Relaxed structures: I4/mmm In(101) on P42/mnm Ti2N(210)

7 cells of In(101) on 2 of Ti2N(210), with [10-1] along [001]; the film is strained by +4.9% and −4.7% in the plane and +0.5% along its normal. The learned potential PET-MAD placed the film on the substrate, for up to three pairs of terminations. DFT then relaxed up to 6 Å on each side of the interface, with the rest of the substrate held and the rest of the film rigid, and the same atoms of each slab alone.

The interface (In35N24Ti48), relaxed in r2SCAN+rVV10:
107
Lattice="-6.0471 0 0 -3.0236 -11.031 0 0 0 38.4" pbc="T T F"
Ti -6.045 -8.236 7.032
Ti -3.022 -8.236 7.032
Ti -4.535 -2.855 7.042
Ti -1.512 -2.855 7.042
N -6.051 -4.199 7.107
N -3.027 -4.199 7.107
Ti -6.048 -0.221 7.342
Ti -3.025 -0.221 7.342
Ti -7.56 -5.622 7.571
Ti -4.537 -5.622 7.571
N -7.558 -7.659 8.208
N -4.535 -7.659 8.208
Ti -7.558 -9.59 9.072
Ti -4.534 -9.59 9.072
Ti -6.048 -3.852 9.217
Ti -3.025 -3.852 9.217
N -6.047 -11.003 9.377
N -3.024 -11.003 9.377
Ti -6.048 -7.135 9.565
Ti -3.024 -7.135 9.565
Ti -4.535 -1.366 9.673
Ti -1.512 -1.366 9.673
N -4.535 -3.306 10.513
N -1.512 -3.306 10.513
Ti -4.536 -5.263 11.193
Ti -1.512 -5.263 11.193
Ti -6.047 -10.436 11.358
Ti -3.024 -10.436 11.358
N -6.048 -6.627 11.575
N -3.024 -6.627 11.575
Ti -6.047 -2.861 11.814
Ti -3.024 -2.861 11.814
Ti -7.559 -7.965 12.02
Ti -4.535 -7.965 12.02
N -7.559 -9.928 12.674
N -4.535 -9.928 12.674
Ti -4.535 -0.86 13.328
Ti -1.512 -0.86 13.328
Ti -6.047 -5.964 13.534
Ti -3.024 -5.964 13.534
N -6.047 -2.217 13.803
N -3.023 -2.217 13.801
Ti -6.048 -9.5 14.013
Ti -3.024 -9.499 14.011
Ti -4.536 -3.539 14.29
Ti -1.512 -3.539 14.29
N -4.536 -5.496 14.862
N -1.511 -5.495 14.858
Ti -7.557 -7.499 15.419
Ti -4.536 -7.498 15.421
Ti -6.051 -1.477 15.724
Ti -3.021 -1.477 15.719
N -6.046 -8.796 15.966
N -3.023 -8.797 15.958
Ti -7.557 -10.129 16.434
Ti -4.536 -10.131 16.427
Ti -6.048 -5.261 16.357
Ti -3.023 -5.262 16.356
N -4.538 -1.052 17.065
N -1.511 -1.053 17.08
N -7.563 -6.606 17.278
N -4.531 -6.611 17.289
Ti -4.534 -3.048 17.633
Ti -1.506 -3.047 17.655
Ti -6.045 -7.909 17.8
Ti -3.019 -7.928 17.804
N -3.017 -4.267 18.245
N -6.05 -4.272 18.298
Ti -6.044 -0.66 18.378
Ti -3.029 -0.669 18.361
Ti -1.521 -5.471 18.888
Ti -4.529 -5.447 18.906
In -4.555 -9.605 19.619
In -7.532 -9.653 19.746
In -4.635 -1.963 20.502
In -1.514 -1.674 20.656
In -3.01 -7.25 20.756
In -6.036 -7 20.855
In -3.05 -4.252 21.317
In -7.482 -10.226 22.877
In -4.409 -8.691 23.209
In -7.471 -7.195 23.54
In -4.541 -2.209 23.55
In -1.504 -0.73 23.492
In -4.531 -5.551 23.628
In -1.272 -3.946 23.618
In -5.607 -10.252 26.198
In -2.584 -8.676 26.198
In -5.607 -7.1 26.198
In -2.584 -5.524 26.198
In -5.607 -3.948 26.198
In -2.584 -2.372 26.198
In -5.607 -0.797 26.198
In -3.817 -10.256 28.835
In -6.841 -8.68 28.835
In -3.817 -7.104 28.835
In -6.841 -5.528 28.835
In -3.817 -3.952 28.835
In -0.794 -2.377 28.835
In -3.817 -0.801 28.835
In -8.145 -10.25 31.535
In -5.122 -8.674 31.535
In -2.098 -7.098 31.535
In -5.122 -5.523 31.535
In -2.098 -3.947 31.535
In -5.122 -2.371 31.535
In -2.098 -0.795 31.535

The strained slab of I4/mmm In(101) alone (In35), relaxed in r2SCAN+rVV10:
35
Lattice="-6.0471 0 0 -3.0236 -11.031 0 0 0 24" pbc="T T F"
In -3.09 -10.3 6.665
In -6.12 -8.724 6.663
In -3.099 -7.15 6.66
In -6.126 -5.572 6.66
In -3.1 -3.998 6.665
In -6.116 -2.421 6.665
In -3.088 -0.848 6.664
In -7.398 -10.299 9.364
In -4.379 -8.724 9.368
In -7.405 -7.147 9.366
In -4.377 -5.577 9.363
In -1.355 -3.996 9.367
In -4.384 -2.422 9.37
In -1.357 -0.843 9.368
In -5.634 -10.29 12.003
In -2.61 -8.714 12.003
In -5.634 -7.138 12.003
In -2.61 -5.562 12.003
In -5.634 -3.986 12.003
In -2.61 -2.41 12.003
In -5.634 -0.834 12.003
In -3.844 -10.294 14.639
In -6.867 -8.718 14.639
In -3.844 -7.142 14.639
In -6.867 -5.566 14.639
In -3.844 -3.99 14.639
In -0.82 -2.414 14.639
In -3.844 -0.839 14.639
In -8.172 -10.288 17.34
In -5.148 -8.712 17.34
In -2.125 -7.136 17.34
In -5.148 -5.56 17.34
In -2.125 -3.985 17.34
In -5.148 -2.409 17.34
In -2.125 -0.833 17.34

The interface (In35N24Ti48), relaxed in r2SCAN+rVV10:
107
Lattice="-6.0471 0 0 -3.0236 -11.031 0 0 0 38.4" pbc="T T F"
N -7.559 -7.722 6.816
N -4.535 -7.722 6.816
Ti -7.559 -9.569 7.302
Ti -4.535 -9.569 7.302
Ti -6.045 -3.785 7.345
Ti -3.021 -3.785 7.345
N -6.048 -10.886 7.41
N -3.024 -10.886 7.41
Ti -6.047 -6.823 7.54
Ti -3.024 -6.823 7.54
Ti -4.535 -1.242 7.893
Ti -1.512 -1.242 7.893
N -4.534 -3.245 8.531
N -1.511 -3.245 8.531
Ti -4.535 -5.16 9.393
Ti -1.512 -5.16 9.393
Ti -6.047 -10.455 9.514
Ti -3.023 -10.455 9.514
N -6.047 -6.591 9.632
N -3.024 -6.591 9.632
Ti -6.047 -2.735 9.887
Ti -3.024 -2.735 9.887
Ti -7.56 -7.977 10.031
Ti -4.536 -7.977 10.031
N -7.558 -9.925 10.816
N -4.535 -9.925 10.816
Ti -4.535 -0.848 11.499
Ti -1.512 -0.848 11.499
Ti -6.048 -6.025 11.65
Ti -3.024 -6.025 11.65
N -6.047 -2.206 11.876
N -3.024 -2.206 11.876
Ti -6.047 -9.479 12.119
Ti -3.024 -9.479 12.119
Ti -4.535 -3.552 12.324
Ti -1.512 -3.552 12.324
N -4.535 -5.516 12.979
N -1.512 -5.516 12.979
Ti -7.559 -7.479 13.633
Ti -4.535 -7.479 13.633
Ti -6.045 -1.598 13.866
Ti -3.021 -1.601 13.866
N -6.045 -8.829 14.09
N -3.022 -8.83 14.09
Ti -6.047 -5.035 14.312
Ti -3.024 -5.032 14.312
Ti -7.556 -10.192 14.494
Ti -4.531 -10.192 14.493
N -4.533 -1.13 15.185
N -1.508 -1.129 15.185
Ti -4.533 -3.081 15.944
Ti -1.51 -3.078 15.947
Ti -6.045 -8.262 16.085
Ti -3.02 -8.264 16.087
N -6.045 -4.437 16.281
N -3.021 -4.434 16.29
Ti -6.044 -0.619 16.488
Ti -3.02 -0.624 16.483
Ti -7.559 -5.823 16.645
Ti -4.532 -5.825 16.644
N -7.557 -7.766 17.422
N -4.533 -7.77 17.421
Ti -7.544 -9.776 18.114
Ti -4.537 -9.782 18.101
Ti -6.04 -3.997 18.268
Ti -3.024 -3.98 18.282
N -6.041 -0.105 18.518
N -3.016 -0.124 18.504
Ti -6.047 -7.238 18.677
Ti -3.022 -7.224 18.669
Ti -4.521 -1.443 18.808
Ti -1.513 -1.448 18.817
In -4.505 -5.473 20.518
In -1.529 -5.416 20.5
In -7.527 -8.456 20.908
In -4.625 -8.533 20.884
In -6.027 -2.871 20.982
In -9.043 -10.939 21.097
In -3.029 -2.55 21.069
In -4.622 -6.406 23.528
In -1.546 -4.859 23.52
In -4.891 -9.535 23.733
In -4.619 -3.319 23.67
In -1.694 -1.662 23.692
In -7.817 -7.941 23.8
In -4.758 -0.111 23.852
In -3.265 -9.59 26.475
In -6.288 -8.014 26.475
In -3.265 -6.439 26.475
In -6.288 -4.863 26.475
In -3.265 -3.287 26.475
In -6.288 -1.711 26.475
In -3.265 -0.135 26.475
In -7.522 -9.595 29.111
In -4.498 -8.019 29.111
In -7.522 -6.443 29.111
In -4.498 -4.867 29.111
In -1.474 -3.291 29.111
In -4.498 -1.715 29.111
In -1.474 -0.139 29.111
In -5.802 -9.589 31.812
In -2.779 -8.013 31.812
In -5.802 -6.437 31.812
In -2.779 -4.861 31.812
In -5.802 -3.285 31.812
In -2.779 -1.71 31.812
In -5.802 -0.134 31.812
